Relaxed surfaces of Al5As3S3 (Cm)

Miller indices refer to the conventional cell with roughly a = 6.7 Å, b = 11.6 Å, c = 6.7 Å, beta = 109.5°. A slab's termination, or an adsorbate's site, needn't be the most stable one. Unless it was free, the lattice is the bulk crystal's, which may come from another functional.

A (010) slab (10 Al, 6 As and 6 S atoms), relaxed in r2SCAN+rVV10:
22
Lattice="6.6469 0 0 -2.3099 6.3421 0 0 0 23.6377" pbc="T T F"
S 1.883 1.035 6.445
As 4.574 3.95 6.693
Al 2.511 2.906 7.38
Al -2.09 6.273 7.418
Al -1.081 3.123 8.774
As 5.2 0.75 8.902
S 1.132 3.889 8.907
Al 6.482 0.148 10.837
Al 2.142 3.16 10.837
As 4.418 4.038 10.812
S 2.06 0.857 10.871
Al 3.159 0.148 12.8
S 5.383 0.857 12.767
Al 5.465 3.16 12.8
As 1.094 4.038 12.826
As 1.877 0.75 14.736
S 4.456 3.889 14.731
Al 2.242 3.123 14.863
Al 1.234 6.273 16.22
Al -0.812 2.906 16.258
As 1.251 3.95 16.945
S 5.206 1.035 17.193

A (13-3) slab (30 Al, 18 As and 18 S atoms), relaxed in r2SCAN+rVV10 with the first 22 atoms held:
66
Lattice="11.5123 0 0 -3.7137 10.9198 0 0 0 23.8829" pbc="T T F"
Al -0.505 10.024 10.849
S 3.826 1.356 10.944
Al 2.005 2.792 10.883
As 7.815 6.759 10.95
As 9.072 3.146 10.969
Al 7.034 4.467 11.019
As 2.413 5.143 10.968
S 1.377 8.674 10.97
Al 8.349 0.799 11.089
Al 5.851 8.183 11.073
S 6.522 10.374 11.078
Al 3.918 5.46 12.794
Al 2.714 9.147 12.828
As 6.836 0.578 12.912
As 0.725 2.194 12.894
S 5.8 4.109 12.915
S 4.536 7.711 12.888
As -1.731 9.501 12.914
Al 10.274 3.618 13.018
S -0.567 5.809 13.022
Al 9.058 7.154 13.034
Al 7.743 10.822 12.963
S 5.91 10.075 6.105
As 9.531 3.073 6.597
As 4.013 1.398 6.848
As 2.77 5.037 6.865
S 7.794 6.887 7.026
Al 8.89 0.943 7.201
Al 6.212 8.339 7.342
S 1.346 8.54 7.301
Al 2.132 2.8 7.48
Al -0.315 10.144 7.63
Al 1.053 6.323 7.86
Al 10.207 3.519 8.775
Al 8.999 7.281 8.847
As 7.165 0.469 8.956
Al 5.102 1.817 9.024
S -0.733 5.818 9.041
As 4.621 7.674 9.047
As -2.09 9.651 9.044
S 0.678 2.258 9.108
S 5.819 4.002 9.111
Al 3.901 5.29 9.077
Al 2.685 9.118 9.113
Al 8.314 0.884 14.802
S 3.847 1.304 14.842
S 8.973 3.136 14.831
Al 7.128 4.532 14.85
As 2.632 4.912 14.84
As 1.418 8.512 14.806
As 7.458 6.939 14.851
Al -0.453 10.041 14.911
S 6.53 10.442 14.865
Al 0.588 6.217 14.992
Al 1.858 2.574 15.112
Al -2.197 7.326 16.219
Al 0.303 0.329 16.334
Al 5.516 1.82 16.273
Al 3.105 9.073 16.434
Al 4.238 5.545 16.487
S -1.828 9.554 16.707
S -0.567 6.065 16.878
As 7.324 0.42 17.024
As 6.028 4.041 16.991
As 0.692 2.405 17.153
S 4.31 7.534 17.426

A (010) slab (15 Al, 9 As and 9 S atoms), relaxed in r2SCAN+rVV10 with the first 15 atoms held:
33
Lattice="6.6469 0 0 -2.3099 6.3421 0 0 0 29.4364" pbc="T T F"
S 2.173 0.811 10.879
As 4.442 4.015 10.872
Al 3.28 0.126 12.819
S 5.496 0.811 12.759
Al 5.516 3.1 12.839
As 1.118 4.015 12.766
As 1.962 0.722 14.718
Al 2.284 3.08 14.718
S 4.46 3.876 14.718
Al 3.28 0.126 16.617
Al 5.516 3.1 16.597
S 5.496 0.811 16.678
As 1.118 4.015 16.67
S 2.173 0.811 18.557
As 4.442 4.015 18.565
S 1.956 1.008 6.447
As 4.631 3.923 6.718
Al 2.557 2.889 7.377
Al -2.025 6.254 7.415
Al -1.05 3.108 8.821
As 5.277 0.724 8.913
S 1.176 3.864 8.906
Al 6.581 0.122 10.829
Al 2.193 3.11 10.814
Al 6.581 0.122 18.607
Al 2.193 3.11 18.623
As 5.277 0.724 20.524
S 1.176 3.864 20.53
Al -1.05 3.108 20.616
Al -2.025 6.254 22.021
Al 2.557 2.889 22.06
As 4.631 3.923 22.718
S 1.956 1.008 22.989
